Relaxed structures: P21/m HfSe3(001) on I-42d CuInSe2(103)

6 cells of HfSe3(001) on 2 of CuInSe2(103), with [010] along [3-1-1]; the film is strained by +4.5% and −3.7% in the plane and +0.7% along its normal. The learned potential PET-MAD placed the film on the substrate, for up to three pairs of terminations. DFT then relaxed up to 6 Å on each side of the interface, with the rest of the substrate held and the rest of the film rigid, and the same atoms of each slab alone.

The interface (28 Cu, 36 Hf, 28 In and 164 Se atoms), relaxed in r2SCAN+rVV10:
256
Lattice="2.893 10.4423 0 -11.5721 0 0 0 0 64" pbc="T T F"
Se -4.136 6.345 7.092
Se 1.65 6.345 7.092
Se -9.964 2.144 7.915
Se -4.178 2.144 7.915
In -5.3 4.49 8.151
In 0.486 4.49 8.151
Se -7.276 8.426 8.819
Se -1.49 8.426 8.819
In -11.188 0.287 9.145
In -5.402 0.287 9.145
Cu -8.875 6.506 9.191
Cu -3.089 6.506 9.191
Se -7.391 4.542 9.709
Se -1.605 4.542 9.709
Cu -8.807 2.543 9.99
Cu -3.021 2.543 9.99
Se -7.388 0.664 10.7
Se -1.602 0.664 10.7
In -5.801 8.8 10.909
In -0.015 8.8 10.909
Se -4.149 6.852 11.355
Se 1.637 6.852 11.355
In -5.823 4.88 11.761
In -0.037 4.88 11.761
Se -10.126 2.746 12.035
Se -4.34 2.746 12.035
Cu -5.789 0.86 12.511
Cu -0.003 0.86 12.511
Se -7.407 9.291 12.955
Se -1.621 9.291 12.955
Cu -8.679 7.282 13.357
Cu -2.893 7.282 13.357
Se -7.233 5.418 13.856
Se -1.446 5.418 13.856
In -8.679 3.263 14.161
In -2.893 3.263 14.161
Se -7.058 1.254 14.563
Se -1.272 1.254 14.563
In -5.786 9.687 14.966
In 0 9.687 14.966
Se -4.34 7.532 15.271
Se 1.446 7.532 15.271
Cu -5.786 5.668 15.77
Cu 0 5.668 15.77
Se -10.3 3.658 16.172
Se -4.514 3.658 16.172
Cu -5.786 1.649 16.574
Cu 0 1.649 16.574
Se -7.233 10.227 17.073
Se -1.447 10.227 17.073
In -8.679 8.072 17.378
In -2.893 8.072 17.378
Se -7.058 6.063 17.781
Se -1.272 6.063 17.781
In -8.679 4.053 18.183
In -2.893 4.053 18.183
Se -7.233 1.898 18.488
Se -1.446 1.898 18.488
Cu -8.679 0.034 18.987
Cu -2.893 0.034 18.987
Se -4.514 8.467 19.389
Se 1.272 8.467 19.389
Cu -5.786 6.458 19.792
Cu 0 6.458 19.792
Se -10.126 4.593 20.291
Se -4.34 4.593 20.291
In -5.786 2.439 20.596
In 0 2.439 20.596
Se -9.951 0.429 20.998
Se -4.165 0.429 20.998
In -8.679 8.862 21.4
In -2.893 8.862 21.4
Se -7.233 6.707 21.705
Se -1.447 6.707 21.705
Cu -8.679 4.843 22.205
Cu -2.893 4.843 22.205
Se -7.407 2.834 22.607
Se -1.621 2.834 22.607
Cu -8.679 0.824 23.009
Cu -2.893 0.824 23.009
Se -4.34 9.402 23.508
Se 1.446 9.402 23.508
In -5.786 7.248 23.813
In 0 7.248 23.813
Se -4.168 5.244 24.227
Se -9.924 5.268 24.229
In -5.809 3.239 24.641
In 0.005 3.256 24.61
Se -10.149 1.071 24.861
Se -4.36 1.071 24.877
Cu -8.652 9.643 25.428
Cu -2.876 9.654 25.451
Se -1.653 7.596 25.838
Se -7.379 7.633 25.88
Cu -8.853 5.679 26.369
Cu -3.121 5.651 26.378
Se -1.491 3.803 26.649
Se -7.279 3.805 26.712
In -8.765 1.622 27.008
In -2.926 1.613 26.989
Se 1.592 10.006 27.426
In 0.372 7.707 27.452
In -5.375 7.874 27.531
Se -4.104 10.16 27.496
Cu 0.401 3.896 28.049
Cu -5.331 4.004 28.021
Se -9.938 5.824 28.48
Se -4.131 5.953 28.506
Se -10.222 1.986 29.037
Se -4.151 2.275 29.087
Cu -5.994 0.91 29.229
Cu -0.277 0.376 29.38
Se -6.488 1.425 31.565
Se 1.841 10.293 31.576
Se -7.634 5.55 31.697
Se -1.333 7.322 31.672
Se -6.673 9.069 31.678
Se -0.077 3.296 31.783
Se -2.371 3.861 31.761
Se -5.36 4.91 31.778
Se 0.946 6.714 31.842
Se -4.405 8.397 31.755
Se -3.373 0.349 31.87
Se -8.718 2.142 31.976
Hf -7.978 0.025 33.398
Hf -1.699 1.828 33.389
Hf -6.977 3.525 33.413
Hf -0.758 5.3 33.408
Hf -6.047 6.993 33.362
Hf 0.253 8.741 33.405
Se -10.639 0.917 34.306
Se -4.363 2.66 34.298
Se -9.662 4.413 34.319
Se -3.394 6.151 34.303
Se -8.689 7.892 34.293
Se -2.431 9.627 34.298
Se -2.164 0.06 35.368
Se -7.469 1.769 35.384
Se -1.229 3.549 35.386
Se -6.534 5.279 35.375
Se -0.272 7.039 35.391
Se -5.575 8.733 35.367
Hf -4.843 0.926 36.287
Hf -10.147 2.667 36.287
Hf -3.879 4.407 36.287
Hf -9.183 6.147 36.287
Hf -2.915 7.888 36.287
Hf -8.219 9.628 36.287
Se -9.503 0.53 37.93
Se -3.235 2.27 37.93
Se -8.539 4.011 37.93
Se -2.271 5.751 37.93
Se -7.575 7.492 37.93
Se -1.306 9.232 37.93
Se -0.159 1.307 37.955
Se -5.463 3.047 37.955
Se 0.805 4.788 37.955
Se -4.498 6.528 37.955
Se 1.77 8.269 37.955
Se -3.534 10.009 37.955
Se -2.282 0.065 41.196
Se -4.508 0.847 41.225
Se -7.586 1.805 41.196
Se -9.812 2.587 41.225
Se -1.318 3.546 41.196
Se -3.544 4.328 41.225
Se -6.622 5.286 41.196
Se -8.848 6.068 41.225
Se -0.354 7.027 41.196
Se -2.579 7.808 41.225
Se -5.658 8.767 41.196
Se -7.883 9.549 41.225
Hf -9.17 0.454 42.869
Hf -2.902 2.194 42.869
Hf -8.206 3.934 42.869
Hf -1.938 5.675 42.869
Hf -7.241 7.415 42.869
Hf -0.973 9.156 42.869
Se -0.263 1.321 43.785
Se -5.567 3.062 43.785
Se 0.701 4.802 43.785
Se -4.603 6.542 43.785
Se 1.665 8.283 43.785
Se -3.638 10.023 43.785
Se -3.398 0.457 44.845
Se -8.702 2.197 44.845
Se -2.434 3.937 44.845
Se -7.737 5.678 44.845
Se -1.469 7.418 44.845
Se -6.773 9.158 44.845
Hf -6.058 1.325 45.764
Hf 0.211 3.065 45.764
Hf -5.093 4.806 45.764
Hf 1.175 6.546 45.764
Hf -4.129 8.286 45.764
Hf 2.139 10.027 45.764
Se -10.717 0.928 47.407
Se -1.373 1.706 47.432
Se -4.449 2.669 47.407
Se -6.677 3.446 47.432
Se -9.753 4.409 47.407
Se -0.409 5.186 47.432
Se -3.485 6.15 47.407
Se -5.713 6.927 47.432
Se -8.789 7.89 47.407
Se 0.556 8.667 47.432
Se -2.521 9.63 47.407
Se -4.748 10.408 47.432
Se -3.496 0.463 50.673
Se -5.722 1.245 50.702
Se -8.8 2.204 50.673
Se 0.546 2.986 50.702
Se -2.532 3.944 50.673
Se -4.758 4.726 50.702
Se -7.836 5.685 50.673
Se 1.51 6.466 50.702
Se -1.568 7.425 50.673
Se -3.794 8.207 50.702
Se -6.872 9.165 50.673
Se 2.475 9.947 50.702
Hf -10.385 0.852 52.346
Hf -4.116 2.592 52.346
Hf -9.42 4.333 52.346
Hf -3.152 6.073 52.346
Hf -8.456 7.814 52.346
Hf -2.188 9.554 52.346
Se -1.477 1.724 53.272
Se -6.78 3.465 53.272
Se -0.512 5.205 53.272
Se -5.816 6.946 53.272
Se 0.452 8.686 53.272
Se -4.852 10.426 53.272
Se -4.612 0.855 54.322
Se -9.916 2.595 54.322
Se -3.648 4.336 54.322
Se -8.952 6.076 54.322
Se -2.683 7.816 54.322
Se -7.987 9.557 54.322
Hf -7.264 1.726 55.258
Hf -0.995 3.467 55.258
Hf -6.299 5.207 55.258
Hf -0.031 6.947 55.258
Hf -5.335 8.688 55.258
Hf 0.933 10.428 55.258
Se -8.875 0.304 56.903
Se -0.337 1.4 56.895
Se -2.607 2.045 56.903
Se -5.641 3.14 56.895
Se -7.911 3.785 56.903
Se 0.627 4.88 56.895
Se -1.643 5.525 56.903
Se -4.676 6.621 56.895
Se -6.947 7.266 56.903
Se 1.592 8.361 56.895
Se -0.679 9.006 56.903
Se -3.712 10.102 56.895

The strained slab of P21/m HfSe3(001) alone (36 Hf and 108 Se atoms), relaxed in r2SCAN+rVV10:
144
Lattice="2.893 10.4423 0 -11.5721 0 0 0 0 38.4" pbc="T T F"
Se -3.337 0.367 6.636
Se -6.362 1.485 6.631
Se -8.64 2.108 6.636
Se -0.094 3.226 6.631
Se -2.372 3.848 6.636
Se -5.398 4.966 6.632
Se -7.676 5.588 6.635
Se 0.87 6.706 6.632
Se -1.408 7.329 6.635
Se -4.434 8.447 6.631
Se -6.712 9.069 6.635
Se 1.835 10.187 6.632
Hf -7.981 0.055 8.275
Hf -1.713 1.796 8.275
Hf -7.017 3.536 8.275
Hf -0.749 5.276 8.275
Hf -6.053 7.017 8.275
Hf 0.216 8.757 8.275
Se -10.636 0.926 9.19
Se -4.368 2.667 9.19
Se -9.672 4.407 9.19
Se -3.404 6.148 9.19
Se -8.707 7.888 9.19
Se -2.439 9.629 9.19
Se -2.197 0.056 10.26
Se -7.501 1.796 10.26
Se -1.232 3.537 10.26
Se -6.536 5.277 10.26
Se -0.268 7.018 10.26
Se -5.572 8.758 10.26
Hf -4.853 0.928 11.171
Hf -10.157 2.668 11.171
Hf -3.889 4.409 11.171
Hf -9.193 6.149 11.171
Hf -2.925 7.889 11.171
Hf -8.229 9.63 11.171
Se -9.513 0.531 12.813
Se -0.169 1.308 12.838
Se -3.245 2.272 12.813
Se -5.473 3.049 12.838
Se -8.549 4.012 12.813
Se 0.795 4.789 12.838
Se -2.281 5.753 12.813
Se -4.509 6.53 12.838
Se -7.585 7.493 12.813
Se 1.76 8.27 12.838
Se -1.316 9.233 12.813
Se -3.544 10.011 12.838
Se -2.292 0.066 16.079
Se -4.518 0.848 16.108
Se -7.596 1.807 16.079
Se -9.822 2.589 16.108
Se -1.328 3.547 16.079
Se -3.554 4.329 16.108
Se -6.632 5.288 16.079
Se -8.858 6.069 16.108
Se -0.364 7.028 16.079
Se -2.589 7.81 16.108
Se -5.668 8.768 16.079
Se -7.893 9.55 16.108
Hf -9.18 0.455 17.752
Hf -2.912 2.195 17.752
Hf -8.216 3.936 17.752
Hf -1.948 5.676 17.752
Hf -7.252 7.417 17.752
Hf -0.983 9.157 17.752
Se -0.273 1.323 18.668
Se -5.577 3.063 18.668
Se 0.691 4.803 18.668
Se -4.613 6.544 18.668
Se 1.655 8.284 18.668
Se -3.649 10.025 18.668
Se -3.408 0.458 19.728
Se -8.712 2.198 19.728
Se -2.444 3.939 19.728
Se -7.747 5.679 19.728
Se -1.479 7.42 19.728
Se -6.783 9.16 19.728
Hf -6.068 1.326 20.648
Hf 0.201 3.067 20.648
Hf -5.103 4.807 20.648
Hf 1.165 6.547 20.648
Hf -4.139 8.288 20.648
Hf 2.129 10.028 20.648
Se -10.728 0.93 22.29
Se -1.383 1.707 22.316
Se -4.459 2.67 22.29
Se -6.687 3.447 22.316
Se -9.763 4.411 22.29
Se -0.419 5.188 22.316
Se -3.495 6.151 22.29
Se -5.723 6.928 22.316
Se -8.799 7.891 22.29
Se 0.545 8.668 22.316
Se -2.531 9.632 22.29
Se -4.758 10.409 22.316
Se -3.507 0.465 25.556
Se -5.732 1.247 25.585
Se -8.81 2.205 25.556
Se 0.536 2.987 25.585
Se -2.542 3.946 25.556
Se -4.768 4.727 25.585
Se -7.846 5.686 25.556
Se 1.5 6.468 25.585
Se -1.578 7.426 25.556
Se -3.804 8.208 25.585
Se -6.882 9.167 25.556
Se 2.465 9.949 25.585
Hf -10.395 0.854 27.229
Hf -4.126 2.594 27.229
Hf -9.43 4.334 27.229
Hf -3.162 6.075 27.229
Hf -8.466 7.815 27.229
Hf -2.198 9.556 27.229
Se -1.487 1.726 28.155
Se -6.791 3.466 28.155
Se -0.522 5.207 28.155
Se -5.826 6.947 28.155
Se 0.442 8.687 28.155
Se -4.862 10.428 28.155
Se -4.622 0.856 29.205
Se -9.926 2.597 29.205
Se -3.658 4.337 29.205
Se -8.962 6.077 29.205
Se -2.693 7.818 29.205
Se -7.997 9.558 29.205
Hf -7.274 1.728 30.141
Hf -1.006 3.468 30.141
Hf -6.309 5.208 30.141
Hf -0.041 6.949 30.141
Hf -5.345 8.689 30.141
Hf 0.923 10.43 30.141
Se -8.885 0.306 31.787
Se -0.347 1.401 31.779
Se -2.617 2.046 31.787
Se -5.651 3.142 31.779
Se -7.921 3.786 31.787
Se 0.617 4.882 31.779
Se -1.653 5.527 31.787
Se -4.687 6.622 31.779
Se -6.957 7.267 31.787
Se 1.582 8.363 31.779
Se -0.689 9.008 31.787
Se -3.722 10.103 31.779

The interface (28 Cu, 36 Hf, 28 In and 164 Se atoms), relaxed in r2SCAN+rVV10:
256
Lattice="2.893 10.4423 0 -11.5721 0 0 0 0 64" pbc="T T F"
Se -7.061 4.413 7.148
Se -1.275 4.413 7.148
Se -7.048 0.731 7.944
Se -1.262 0.731 7.944
Cu -8.579 5.796 8.013
Cu -2.793 5.796 8.013
Cu -8.25 2.751 8.359
Cu -2.464 2.751 8.359
In -5.336 9.316 9.088
In 0.45 9.316 9.088
Se -4.283 6.925 9.264
Se 1.503 6.925 9.264
In -5.892 4.821 9.386
In -0.106 4.821 9.386
Se -10.145 2.701 9.791
Se -4.359 2.701 9.791
Cu -6.027 0.83 10.097
Cu -0.241 0.83 10.097
Se -7.405 9.345 10.656
Se -1.619 9.345 10.656
Cu -8.576 7.281 11.148
Cu -2.79 7.281 11.148
Se -7.207 5.368 11.6
Se -1.421 5.368 11.6
In -8.709 3.25 11.884
In -2.923 3.25 11.884
Se -7.054 1.246 12.271
Se -1.268 1.246 12.271
In -5.786 9.687 12.706
In 0 9.687 12.706
Se -4.34 7.532 13.011
Se 1.446 7.532 13.011
Cu -5.786 5.668 13.511
Cu 0 5.668 13.511
Se -10.3 3.658 13.913
Se -4.514 3.658 13.913
Cu -5.786 1.649 14.315
Cu 0 1.649 14.315
Se -7.233 10.227 14.814
Se -1.447 10.227 14.814
In -8.679 8.072 15.119
In -2.893 8.072 15.119
Se -7.058 6.063 15.521
Se -1.272 6.063 15.521
In -8.679 4.053 15.924
In -2.893 4.053 15.924
Se -7.233 1.898 16.229
Se -1.446 1.898 16.229
Cu -8.679 0.034 16.728
Cu -2.893 0.034 16.728
Se -4.514 8.467 17.13
Se 1.272 8.467 17.13
Cu -5.786 6.458 17.532
Cu 0 6.458 17.532
Se -10.126 4.593 18.032
Se -4.34 4.593 18.032
In -5.786 2.439 18.337
In 0 2.439 18.337
Se -9.951 0.429 18.739
Se -4.165 0.429 18.739
In -8.679 8.862 19.141
In -2.893 8.862 19.141
Se -7.233 6.707 19.446
Se -1.447 6.707 19.446
Cu -8.679 4.843 19.945
Cu -2.893 4.843 19.945
Se -7.407 2.834 20.347
Se -1.621 2.834 20.347
Cu -8.679 0.824 20.75
Cu -2.893 0.824 20.75
Se -4.34 9.402 21.249
Se 1.446 9.402 21.249
In -5.786 7.248 21.554
In 0 7.248 21.554
Se -9.951 5.238 21.956
Se -4.165 5.238 21.956
In -5.786 3.229 22.358
In 0 3.229 22.358
Se -10.126 1.074 22.663
Se -4.34 1.074 22.663
Cu -8.679 9.652 23.163
Cu -2.893 9.652 23.163
Se -7.407 7.643 23.565
Se -1.621 7.643 23.565
Cu -8.701 5.654 23.986
Cu -2.937 5.654 24.014
Se -1.498 3.746 24.46
Se -7.267 3.763 24.45
In -8.723 1.612 24.786
In -2.953 1.596 24.793
Se -4.139 10.08 25.125
Se 1.635 10.068 25.122
In 0.011 8.116 25.581
In -5.814 8.16 25.611
Se 1.259 5.784 25.772
Se -4.508 5.851 25.852
Cu -0.166 3.917 26.477
Cu -5.972 3.984 26.477
Se -10.367 1.935 26.801
Se -4.563 2.029 26.819
Cu -8.679 10.283 27.206
Cu -2.829 10.369 27.207
In -8.38 6.14 27.39
In -2.586 6.371 27.453
Se -7.252 8.407 27.758
Se -1.31 8.558 27.768
In -2.494 2.251 28.416
In -8.389 1.929 28.518
Se -7.136 4.224 28.548
Se -1.235 4.49 28.547
Se -4.495 10.149 28.851
Se -1.526 0.08 28.978
Se -9.312 1.625 31.578
Se -1.191 10.258 31.594
Se -3.006 3.249 31.657
Se -5.277 3.901 31.74
Se 1.045 5.644 31.655
Se -2.013 6.757 31.713
Se -4.288 7.403 31.673
Se -7.385 8.542 31.653
Se -0.028 2.166 31.794
Se -8.245 5.044 31.814
Se -6.334 0.482 31.911
Se 1.901 9.118 31.863
Hf -3.635 5.341 33.341
Hf -10.876 0.101 33.363
Hf -4.598 1.835 33.375
Hf -9.93 3.617 33.363
Hf -8.939 7.082 33.391
Hf -2.692 8.828 33.358
Se -1.969 0.982 34.274
Se -7.276 2.731 34.282
Se -0.998 4.474 34.267
Se -6.292 6.214 34.272
Se -0.04 7.95 34.275
Se -5.351 9.686 34.271
Se -10.391 1.859 35.335
Se -4.122 3.604 35.335
Se -3.172 7.073 35.334
Se -5.089 0.105 35.361
Se -9.448 5.343 35.359
Se -8.46 8.828 35.364
Hf -7.748 0.988 36.257
Hf -1.48 2.729 36.257
Hf -6.784 4.469 36.257
Hf -0.516 6.209 36.257
Hf -5.82 7.95 36.257
Hf 0.448 9.69 36.257
Se -0.836 0.592 37.899
Se -3.064 1.369 37.925
Se -6.14 2.332 37.899
Se -8.368 3.11 37.925
Se 0.128 4.073 37.899
Se -2.1 4.85 37.925
Se -5.176 5.813 37.899
Se -7.403 6.59 37.925
Se 1.093 7.554 37.899
Se -1.135 8.331 37.925
Se -4.211 9.294 37.899
Se -6.439 10.071 37.925
Se -5.187 0.127 41.166
Se -7.413 0.909 41.194
Se -10.491 1.867 41.166
Se -1.145 2.649 41.194
Se -4.223 3.608 41.166
Se -6.449 4.389 41.194
Se -9.527 5.348 41.166
Se -0.18 6.13 41.194
Se -3.259 7.089 41.166
Se -5.484 7.87 41.194
Se -8.562 8.829 41.166
Se 0.784 9.611 41.194
Hf -0.503 0.516 42.838
Hf -5.807 2.256 42.838
Hf 0.461 3.996 42.838
Hf -4.843 5.737 42.838
Hf 1.425 7.477 42.838
Hf -3.878 9.218 42.838
Se -3.168 1.383 43.755
Se -8.472 3.124 43.755
Se -2.204 4.864 43.755
Se -7.508 6.604 43.755
Se -1.24 8.345 43.755
Se -6.543 10.085 43.755
Se -6.303 0.518 44.815
Se -0.035 2.259 44.815
Se -5.339 3.999 44.815
Se 0.93 5.74 44.815
Se -4.374 7.48 44.815
Se 1.894 9.22 44.815
Hf -8.963 1.387 45.734
Hf -2.694 3.127 45.734
Hf -7.998 4.867 45.734
Hf -1.73 6.608 45.734
Hf -7.034 8.348 45.734
Hf -0.766 10.089 45.734
Se -10.546 0.027 47.402
Se -2.05 0.99 47.376
Se -4.278 1.768 47.402
Se -7.354 2.731 47.376
Se -9.582 3.508 47.402
Se -1.086 4.471 47.376
Se -3.314 5.248 47.402
Se -6.39 6.212 47.376
Se -8.618 6.989 47.402
Se -0.122 7.952 47.376
Se -2.349 8.729 47.402
Se -5.426 9.692 47.376
Se -6.402 0.525 50.643
Se -0.133 2.266 50.643
Se -5.437 4.006 50.643
Se 0.831 5.747 50.643
Se -4.473 7.487 50.643
Se 1.795 9.227 50.643
Se -8.627 1.307 50.671
Se -2.359 3.047 50.671
Se -7.663 4.788 50.671
Se -1.395 6.528 50.671
Se -6.699 8.269 50.671
Se -0.43 10.009 50.671
Hf -1.717 0.914 52.315
Hf -7.021 2.655 52.315
Hf -0.753 4.395 52.315
Hf -6.057 6.135 52.315
Hf 0.211 7.876 52.315
Hf -5.093 9.616 52.315
Se -10.65 0.046 53.241
Se -4.382 1.786 53.241
Se -9.686 3.527 53.241
Se -3.417 5.267 53.241
Se -8.721 7.007 53.241
Se -2.453 8.748 53.241
Se -7.517 0.917 54.291
Se -1.249 2.657 54.291
Se -6.553 4.397 54.291
Se -0.284 6.138 54.291
Se -5.588 7.878 54.291
Se 0.68 9.619 54.291
Hf -4.865 0.048 55.227
Hf -10.169 1.788 55.227
Hf -3.9 3.529 55.227
Hf -9.204 5.269 55.227
Hf -2.936 7.009 55.227
Hf -8.24 8.75 55.227
Se -0.208 0.366 56.873
Se -3.242 1.462 56.865
Se -5.512 2.107 56.873
Se -8.546 3.202 56.865
Se 0.756 3.847 56.873
Se -2.278 4.942 56.865
Se -4.548 5.587 56.873
Se -7.581 6.683 56.865
Se 1.72 7.328 56.873
Se -1.313 8.423 56.865
Se -3.584 9.068 56.873
Se -6.617 10.164 56.865
